Relaxed surfaces of Mn3Ir5 (Cmmm)

Miller indices refer to the conventional cell with roughly a = 7.5 Å, b = 7.7 Å, c = 3.8 Å. A slab's termination, or an adsorbate's site, needn't be the most stable one. Unless it was free, the lattice is the bulk crystal's, which may come from another functional.

A (221) slab (20 Ir and 12 Mn atoms, net moment 9.9 μB), relaxed in RPBE:
32
Lattice="5.3882 0 0 0.1495 9.4059 0 0 0 20.9879" pbc="T T F"
Mn 0.146 6.248 7.132
Ir 2.748 1.538 7.226
Ir 1.47 3.883 7.237
Mn 4.139 3.869 7.188
Ir 2.866 6.249 7.224
Mn 1.544 8.633 7.175
Ir 0.079 1.528 7.251
Ir 4.224 8.584 7.263
Ir 2.701 0.003 9.421
Ir 4.124 2.324 9.448
Mn 1.395 2.353 9.365
Ir 0.092 4.692 9.433
Ir 2.779 4.717 9.387
Mn 4.133 7.043 9.395
Ir 1.43 7.067 9.385
Mn 5.535 9.402 9.379
Ir 1.264 0.837 11.54
Mn 3.993 0.808 11.623
Ir 2.687 3.157 11.567
Mn 5.39 3.165 11.609
Mn 1.404 5.524 11.593
Ir 4.107 5.5 11.602
Ir 2.759 7.85 11.601
Ir 5.445 7.875 11.554
Ir 5.309 1.633 13.736
Ir 1.313 3.983 13.725
Ir 2.64 1.622 13.762
Mn 3.993 3.933 13.813
Ir 2.672 6.317 13.764
Mn 1.399 8.698 13.799
Ir 4.068 8.683 13.751
Mn 5.392 6.319 13.856

A (221) slab with OH added as an adsorbate (1 H, 40 Ir, 24 Mn and 1 O atoms, net moment 20 μB), relaxed in RPBE with the first 32 atoms held:
66
Lattice="-5.2387 9.4059 0 -10.7763 0 0 0 0 20.9879" pbc="T T F"
Mn -12.026 3.869 5.938
Mn -6.637 3.869 5.938
Mn -10.631 6.248 5.882
Mn -5.242 6.248 5.882
Mn -14.62 8.633 5.925
Mn -9.232 8.633 5.925
Ir -10.697 1.528 6.001
Ir -8.028 1.538 5.976
Ir -5.309 1.528 6.001
Ir -2.64 1.538 5.976
Ir -9.306 3.883 5.987
Ir -3.918 3.883 5.987
Ir -13.299 6.249 5.974
Ir -7.911 6.249 5.974
Ir -11.94 8.584 6.013
Ir -6.552 8.584 6.013
Mn -9.381 2.353 8.115
Mn -3.993 2.353 8.115
Ir -13.386 4.717 8.137
Ir -7.997 4.717 8.137
Mn -12.031 7.043 8.145
Mn -6.643 7.043 8.145
Ir -9.346 7.067 8.135
Ir -3.958 7.067 8.135
Mn -10.629 9.402 8.129
Mn -5.241 9.402 8.129
Ir -8.076 0.003 8.171
Ir -2.687 0.003 8.171
Ir -12.041 2.324 8.198
Ir -6.652 2.324 8.198
Ir -10.684 4.692 8.183
Ir -5.296 4.692 8.183
Ir -9.513 0.837 10.288
Ir -4.129 0.839 10.282
Ir -2.731 3.182 10.332
Mn -9.374 5.526 10.34
Mn -3.976 5.526 10.333
Ir -5.319 7.843 10.35
Ir -13.405 7.858 10.342
Ir -10.72 7.876 10.304
Ir -8.02 7.855 10.339
Mn -6.789 0.808 10.369
Mn -1.4 0.807 10.371
Mn -10.778 3.164 10.355
Ir -8.054 3.166 10.354
Mn -5.385 3.168 10.36
Ir -12.058 5.502 10.35
Ir -6.671 5.503 10.354
Ir -10.861 1.631 12.478
Ir -8.151 1.615 12.521
Ir -5.476 1.598 12.473
Ir -2.75 1.608 12.503
Mn -12.184 3.933 12.55
Ir -9.495 3.986 12.473
Ir -4.029 3.963 12.49
Ir -13.467 6.337 12.505
Ir -8.162 6.334 12.489
Mn -14.773 8.705 12.545
Ir -12.103 8.691 12.5
Mn -9.385 8.703 12.545
Ir -6.723 8.685 12.501
Mn -6.843 3.927 12.599
Mn -10.787 6.323 12.61
Mn -5.395 6.363 12.621
O -5.594 4.823 13.949
H -5.489 4.757 14.912

A (221) slab with OH added as an adsorbate (1 H, 40 Ir, 24 Mn and 1 O atoms, net moment 20.2 μB), relaxed in RPBE with the first 32 atoms held:
66
Lattice="-5.2387 9.4059 0 -10.7763 0 0 0 0 20.9879" pbc="T T F"
Mn -12.026 3.869 5.938
Mn -6.637 3.869 5.938
Mn -10.631 6.248 5.882
Mn -5.242 6.248 5.882
Mn -14.62 8.633 5.925
Mn -9.232 8.633 5.925
Ir -10.697 1.528 6.001
Ir -8.028 1.538 5.976
Ir -5.309 1.528 6.001
Ir -2.64 1.538 5.976
Ir -9.306 3.883 5.987
Ir -3.918 3.883 5.987
Ir -13.299 6.249 5.974
Ir -7.911 6.249 5.974
Ir -11.94 8.584 6.013
Ir -6.552 8.584 6.013
Mn -9.381 2.353 8.115
Mn -3.993 2.353 8.115
Ir -13.386 4.717 8.137
Ir -7.997 4.717 8.137
Mn -12.031 7.043 8.145
Mn -6.643 7.043 8.145
Ir -9.346 7.067 8.135
Ir -3.958 7.067 8.135
Mn -10.629 9.402 8.129
Mn -5.241 9.402 8.129
Ir -8.076 0.003 8.171
Ir -2.687 0.003 8.171
Ir -12.041 2.324 8.198
Ir -6.652 2.324 8.198
Ir -10.684 4.692 8.183
Ir -5.296 4.692 8.183
Ir -9.505 0.835 10.293
Ir -4.13 0.837 10.284
Ir -2.711 3.163 10.313
Ir -12.058 5.501 10.35
Mn -9.377 5.524 10.336
Mn -3.983 5.53 10.33
Ir -13.406 7.855 10.346
Ir -10.723 7.877 10.302
Ir -8.02 7.858 10.336
Mn -6.788 0.811 10.372
Mn -1.39 0.8 10.367
Mn -10.771 3.162 10.354
Ir -8.05 3.168 10.356
Mn -5.39 3.168 10.357
Ir -6.671 5.504 10.353
Ir -5.317 7.84 10.353
Ir -4.015 3.956 12.437
Ir -10.858 1.627 12.479
Ir -8.144 1.622 12.523
Ir -5.471 1.625 12.477
Ir -2.743 1.607 12.508
Ir -9.494 3.983 12.471
Ir -13.491 6.321 12.505
Ir -8.184 6.342 12.479
Ir -12.103 8.692 12.5
Mn -9.39 8.709 12.546
Ir -6.721 8.679 12.499
Mn -12.168 3.927 12.556
Mn -6.822 3.973 12.633
Mn -10.801 6.325 12.608
Mn -14.773 8.696 12.55
Mn -5.433 6.312 12.671
O -5.96 5.01 14.129
H -6.553 5.339 14.83

A (221) slab with OH added as an adsorbate (1 H, 40 Ir, 24 Mn and 1 O atoms, net moment 20.2 μB), relaxed in RPBE with the first 32 atoms held:
66
Lattice="-5.2387 9.4059 0 -10.7763 0 0 0 0 20.9879" pbc="T T F"
Mn -12.026 3.869 5.938
Mn -6.637 3.869 5.938
Mn -10.631 6.248 5.882
Mn -5.242 6.248 5.882
Mn -14.62 8.633 5.925
Mn -9.232 8.633 5.925
Ir -10.697 1.528 6.001
Ir -8.028 1.538 5.976
Ir -5.309 1.528 6.001
Ir -2.64 1.538 5.976
Ir -9.306 3.883 5.987
Ir -3.918 3.883 5.987
Ir -13.299 6.249 5.974
Ir -7.911 6.249 5.974
Ir -11.94 8.584 6.013
Ir -6.552 8.584 6.013
Mn -9.381 2.353 8.115
Mn -3.993 2.353 8.115
Ir -13.386 4.717 8.137
Ir -7.997 4.717 8.137
Mn -12.031 7.043 8.145
Mn -6.643 7.043 8.145
Ir -9.346 7.067 8.135
Ir -3.958 7.067 8.135
Mn -10.629 9.402 8.129
Mn -5.241 9.402 8.129
Ir -8.076 0.003 8.171
Ir -2.687 0.003 8.171
Ir -12.041 2.324 8.198
Ir -6.652 2.324 8.198
Ir -10.684 4.692 8.183
Ir -5.296 4.692 8.183
Ir -9.504 0.821 10.313
Ir -4.13 0.84 10.281
Mn -10.773 3.163 10.349
Ir -8.084 3.156 10.313
Ir -2.702 3.155 10.312
Ir -12.061 5.5 10.343
Mn -9.365 5.528 10.331
Mn -3.986 5.522 10.338
Ir -10.716 7.875 10.301
Ir -5.332 7.875 10.303
Mn -6.784 0.807 10.37
Mn -1.404 0.794 10.384
Mn -5.387 3.164 10.359
Ir -6.65 5.501 10.376
Ir -13.409 7.855 10.359
Ir -8.011 7.868 10.362
Ir -8.128 1.62 12.514
Ir -5.469 1.629 12.483
Ir -2.748 1.619 12.499
Ir -10.861 1.664 12.462
Ir -9.463 3.975 12.467
Ir -4.075 3.976 12.474
Ir -13.438 6.283 12.493
Ir -8.145 6.294 12.501
Ir -12.081 8.684 12.502
Mn -9.375 8.692 12.537
Ir -6.74 8.676 12.533
Mn -12.17 3.927 12.552
Mn -6.784 3.928 12.562
Mn -10.775 6.312 12.598
Mn -5.406 6.288 12.646
Mn -14.726 8.703 12.574
O -5.17 7.855 13.981
H -5.202 7.936 14.948

A (221) slab with O2H added as an adsorbate (1 H, 40 Ir, 24 Mn and 2 O atoms, net moment 19.8 μB), relaxed in RPBE with the first 32 atoms held:
67
Lattice="-5.2387 9.4059 0 -10.7763 0 0 0 0 20.9879" pbc="T T F"
Mn -12.026 3.869 5.938
Mn -6.637 3.869 5.938
Mn -10.631 6.248 5.882
Mn -5.242 6.248 5.882
Mn -14.62 8.633 5.925
Mn -9.232 8.633 5.925
Ir -10.697 1.528 6.001
Ir -8.028 1.538 5.976
Ir -5.309 1.528 6.001
Ir -2.64 1.538 5.976
Ir -9.306 3.883 5.987
Ir -3.918 3.883 5.987
Ir -13.299 6.249 5.974
Ir -7.911 6.249 5.974
Ir -11.94 8.584 6.013
Ir -6.552 8.584 6.013
Mn -9.381 2.353 8.115
Mn -3.993 2.353 8.115
Ir -13.386 4.717 8.137
Ir -7.997 4.717 8.137
Mn -12.031 7.043 8.145
Mn -6.643 7.043 8.145
Ir -9.346 7.067 8.135
Ir -3.958 7.067 8.135
Mn -10.629 9.402 8.129
Mn -5.241 9.402 8.129
Ir -8.076 0.003 8.171
Ir -2.687 0.003 8.171
Ir -12.041 2.324 8.198
Ir -6.652 2.324 8.198
Ir -10.684 4.692 8.183
Ir -5.296 4.692 8.183
Ir -9.51 0.839 10.288
Ir -4.115 0.813 10.319
Ir -8.091 3.158 10.313
Ir -2.699 3.154 10.315
Mn -9.373 5.527 10.335
Mn -3.986 5.526 10.337
Ir -13.405 7.857 10.349
Ir -10.713 7.876 10.312
Ir -5.331 7.877 10.303
Mn -6.781 0.808 10.367
Mn -1.396 0.81 10.366
Mn -10.774 3.167 10.359
Mn -5.385 3.164 10.357
Ir -12.058 5.499 10.352
Ir -6.677 5.504 10.352
Ir -8.026 7.861 10.362
Ir -10.851 1.637 12.48
Ir -8.134 1.624 12.511
Ir -5.471 1.647 12.467
Ir -2.742 1.629 12.506
Ir -9.463 3.981 12.47
Ir -4.074 3.984 12.472
Ir -13.491 6.316 12.51
Ir -8.079 6.307 12.503
Ir -12.1 8.679 12.484
Ir -6.687 8.688 12.49
Mn -12.173 3.935 12.565
Mn -6.779 3.935 12.561
Mn -10.778 6.308 12.583
Mn -5.375 6.319 12.598
Mn -14.759 8.699 12.553
Mn -9.365 8.692 12.702
O -9.573 8.223 14.495
O -9.235 9.353 15.389
H -4.893 0.196 15.696

A (221) slab (40 Ir and 24 Mn atoms, net moment 20.3 μB), relaxed in RPBE with the first 32 atoms held:
64
Lattice="-5.2387 9.4059 0 -10.7763 0 0 0 0 20.9879" pbc="T T F"
Mn -12.026 3.869 5.938
Mn -6.637 3.869 5.938
Mn -10.631 6.248 5.882
Mn -5.242 6.248 5.882
Mn -14.62 8.633 5.925
Mn -9.232 8.633 5.925
Ir -10.697 1.528 6.001
Ir -8.028 1.538 5.976
Ir -5.309 1.528 6.001
Ir -2.64 1.538 5.976
Ir -9.306 3.883 5.987
Ir -3.918 3.883 5.987
Ir -13.299 6.249 5.974
Ir -7.911 6.249 5.974
Ir -11.94 8.584 6.013
Ir -6.552 8.584 6.013
Mn -9.381 2.353 8.115
Mn -3.993 2.353 8.115
Ir -13.386 4.717 8.137
Ir -7.997 4.717 8.137
Mn -12.031 7.043 8.145
Mn -6.643 7.043 8.145
Ir -9.346 7.067 8.135
Ir -3.958 7.067 8.135
Mn -10.629 9.402 8.129
Mn -5.241 9.402 8.129
Ir -8.076 0.003 8.171
Ir -2.687 0.003 8.171
Ir -12.041 2.324 8.198
Ir -6.652 2.324 8.198
Ir -10.684 4.692 8.183
Ir -5.296 4.692 8.183
Ir -9.511 0.837 10.29
Ir -4.123 0.837 10.29
Ir -8.088 3.157 10.316
Ir -2.7 3.158 10.316
Mn -9.373 5.524 10.344
Mn -3.983 5.524 10.342
Ir -13.406 7.852 10.35
Ir -10.718 7.874 10.307
Ir -5.33 7.873 10.307
Mn -6.784 0.809 10.373
Mn -1.394 0.809 10.374
Mn -10.773 3.165 10.359
Mn -5.385 3.165 10.359
Ir -12.056 5.5 10.353
Ir -6.669 5.5 10.353
Ir -8.019 7.853 10.35
Ir -10.854 1.633 12.484
Ir -8.134 1.62 12.515
Ir -5.467 1.632 12.484
Ir -2.745 1.621 12.513
Ir -9.462 3.981 12.475
Ir -4.074 3.98 12.474
Ir -13.493 6.315 12.513
Ir -8.104 6.314 12.513
Ir -12.095 8.683 12.498
Ir -6.707 8.683 12.5
Mn -12.168 3.935 12.564
Mn -6.781 3.932 12.563
Mn -10.772 6.321 12.604
Mn -5.383 6.319 12.602
Mn -14.765 8.698 12.551
Mn -9.376 8.698 12.552

A (221) slab with H added as an adsorbate (1 H, 40 Ir and 24 Mn atoms, net moment 20.1 μB), relaxed in RPBE with the first 32 atoms held:
65
Lattice="-5.2387 9.4059 0 -10.7763 0 0 0 0 20.9879" pbc="T T F"
Mn -12.026 3.869 5.938
Mn -6.637 3.869 5.938
Mn -10.631 6.248 5.882
Mn -5.242 6.248 5.882
Mn -14.62 8.633 5.925
Mn -9.232 8.633 5.925
Ir -10.697 1.528 6.001
Ir -8.028 1.538 5.976
Ir -5.309 1.528 6.001
Ir -2.64 1.538 5.976
Ir -9.306 3.883 5.987
Ir -3.918 3.883 5.987
Ir -13.299 6.249 5.974
Ir -7.911 6.249 5.974
Ir -11.94 8.584 6.013
Ir -6.552 8.584 6.013
Mn -9.381 2.353 8.115
Mn -3.993 2.353 8.115
Ir -13.386 4.717 8.137
Ir -7.997 4.717 8.137
Mn -12.031 7.043 8.145
Mn -6.643 7.043 8.145
Ir -9.346 7.067 8.135
Ir -3.958 7.067 8.135
Mn -10.629 9.402 8.129
Mn -5.241 9.402 8.129
Ir -8.076 0.003 8.171
Ir -2.687 0.003 8.171
Ir -12.041 2.324 8.198
Ir -6.652 2.324 8.198
Ir -10.684 4.692 8.183
Ir -5.296 4.692 8.183
Ir -9.511 0.838 10.287
Ir -4.123 0.83 10.306
Ir -8.092 3.161 10.316
Ir -2.703 3.16 10.315
Mn -9.368 5.525 10.338
Mn -3.985 5.525 10.341
Ir -13.405 7.853 10.348
Ir -10.716 7.872 10.308
Ir -5.33 7.875 10.304
Mn -6.784 0.81 10.372
Mn -1.397 0.808 10.371
Mn -10.778 3.166 10.355
Mn -5.39 3.169 10.358
Ir -12.052 5.502 10.363
Ir -6.678 5.504 10.358
Ir -8.015 7.852 10.35
Ir -10.86 1.639 12.479
Ir -8.137 1.625 12.514
Ir -5.474 1.639 12.486
Ir -2.749 1.632 12.517
Ir -9.476 3.973 12.464
Ir -4.083 3.987 12.472
Ir -13.5 6.324 12.518
Ir -8.122 6.328 12.547
Mn -14.769 8.703 12.55
Ir -12.109 8.69 12.495
Ir -6.693 8.71 12.489
Mn -12.181 3.938 12.563
Mn -6.796 3.945 12.554
Mn -10.796 6.313 12.611
Mn -5.397 6.328 12.594
Mn -9.38 8.723 12.554
H -9.208 7.018 13.69

A (221) slab with H added as an adsorbate (1 H, 40 Ir and 24 Mn atoms, net moment 20.1 μB), relaxed in RPBE with the first 32 atoms held:
65
Lattice="-5.2387 9.4059 0 -10.7763 0 0 0 0 20.9879" pbc="T T F"
Mn -12.026 3.869 5.938
Mn -6.637 3.869 5.938
Mn -10.631 6.248 5.882
Mn -5.242 6.248 5.882
Mn -14.62 8.633 5.925
Mn -9.232 8.633 5.925
Ir -10.697 1.528 6.001
Ir -8.028 1.538 5.976
Ir -5.309 1.528 6.001
Ir -2.64 1.538 5.976
Ir -9.306 3.883 5.987
Ir -3.918 3.883 5.987
Ir -13.299 6.249 5.974
Ir -7.911 6.249 5.974
Ir -11.94 8.584 6.013
Ir -6.552 8.584 6.013
Mn -9.381 2.353 8.115
Mn -3.993 2.353 8.115
Ir -13.386 4.717 8.137
Ir -7.997 4.717 8.137
Mn -12.031 7.043 8.145
Mn -6.643 7.043 8.145
Ir -9.346 7.067 8.135
Ir -3.958 7.067 8.135
Mn -10.629 9.402 8.129
Mn -5.241 9.402 8.129
Ir -8.076 0.003 8.171
Ir -2.687 0.003 8.171
Ir -12.041 2.324 8.198
Ir -6.652 2.324 8.198
Ir -10.684 4.692 8.183
Ir -5.296 4.692 8.183
Ir -9.514 0.837 10.287
Ir -4.121 0.834 10.295
Ir -8.094 3.159 10.312
Ir -2.699 3.157 10.313
Mn -9.371 5.531 10.332
Mn -3.985 5.525 10.342
Ir -13.406 7.852 10.349
Ir -10.714 7.873 10.312
Ir -5.331 7.876 10.303
Mn -6.785 0.81 10.373
Mn -1.4 0.804 10.37
Mn -10.775 3.164 10.353
Mn -5.386 3.166 10.357
Ir -12.058 5.499 10.351
Ir -6.671 5.499 10.354
Ir -8.01 7.851 10.357
Ir -10.86 1.628 12.474
Ir -8.137 1.623 12.509
Ir -5.469 1.635 12.483
Ir -2.748 1.645 12.51
Ir -9.459 3.985 12.463
Ir -4.076 3.986 12.471
Ir -13.493 6.319 12.512
Mn -14.766 8.7 12.549
Ir -12.1 8.687 12.498
Mn -9.392 8.708 12.548
Ir -6.692 8.715 12.539
Mn -12.164 3.933 12.558
Mn -6.784 3.934 12.562
Mn -10.791 6.313 12.606
Ir -8.13 6.29 12.552
Mn -5.379 6.318 12.599
H -7.761 7.686 13.622

A (221) slab with H added as an adsorbate (1 H, 40 Ir and 24 Mn atoms, net moment 20.1 μB), relaxed in RPBE with the first 32 atoms held:
65
Lattice="-5.2387 9.4059 0 -10.7763 0 0 0 0 20.9879" pbc="T T F"
Mn -12.026 3.869 5.938
Mn -6.637 3.869 5.938
Mn -10.631 6.248 5.882
Mn -5.242 6.248 5.882
Mn -14.62 8.633 5.925
Mn -9.232 8.633 5.925
Ir -10.697 1.528 6.001
Ir -8.028 1.538 5.976
Ir -5.309 1.528 6.001
Ir -2.64 1.538 5.976
Ir -9.306 3.883 5.987
Ir -3.918 3.883 5.987
Ir -13.299 6.249 5.974
Ir -7.911 6.249 5.974
Ir -11.94 8.584 6.013
Ir -6.552 8.584 6.013
Mn -9.381 2.353 8.115
Mn -3.993 2.353 8.115
Ir -13.386 4.717 8.137
Ir -7.997 4.717 8.137
Mn -12.031 7.043 8.145
Mn -6.643 7.043 8.145
Ir -9.346 7.067 8.135
Ir -3.958 7.067 8.135
Mn -10.629 9.402 8.129
Mn -5.241 9.402 8.129
Ir -8.076 0.003 8.171
Ir -2.687 0.003 8.171
Ir -12.041 2.324 8.198
Ir -6.652 2.324 8.198
Ir -10.684 4.692 8.183
Ir -5.296 4.692 8.183
Ir -9.514 0.836 10.287
Ir -4.121 0.835 10.29
Ir -8.093 3.16 10.312
Ir -2.699 3.157 10.313
Ir -12.057 5.499 10.35
Mn -9.368 5.53 10.328
Mn -3.984 5.524 10.345
Ir -13.406 7.851 10.349
Ir -10.716 7.874 10.308
Ir -5.331 7.875 10.305
Mn -6.784 0.808 10.373
Mn -1.396 0.804 10.362
Mn -10.774 3.165 10.354
Mn -5.385 3.166 10.358
Ir -6.67 5.499 10.352
Ir -8.013 7.852 10.367
Ir -10.856 1.626 12.472
Ir -8.137 1.622 12.507
Ir -5.467 1.632 12.482
Ir -2.747 1.631 12.507
Ir -9.459 3.985 12.462
Ir -4.074 3.982 12.472
Ir -13.49 6.317 12.511
Ir -12.097 8.686 12.498
Ir -6.695 8.718 12.55
Mn -12.165 3.929 12.557
Mn -6.78 3.925 12.563
Mn -10.783 6.316 12.601
Ir -8.129 6.282 12.555
Mn -5.369 6.31 12.601
Mn -14.759 8.699 12.552
Mn -9.388 8.701 12.551
H -7.079 7.314 13.617
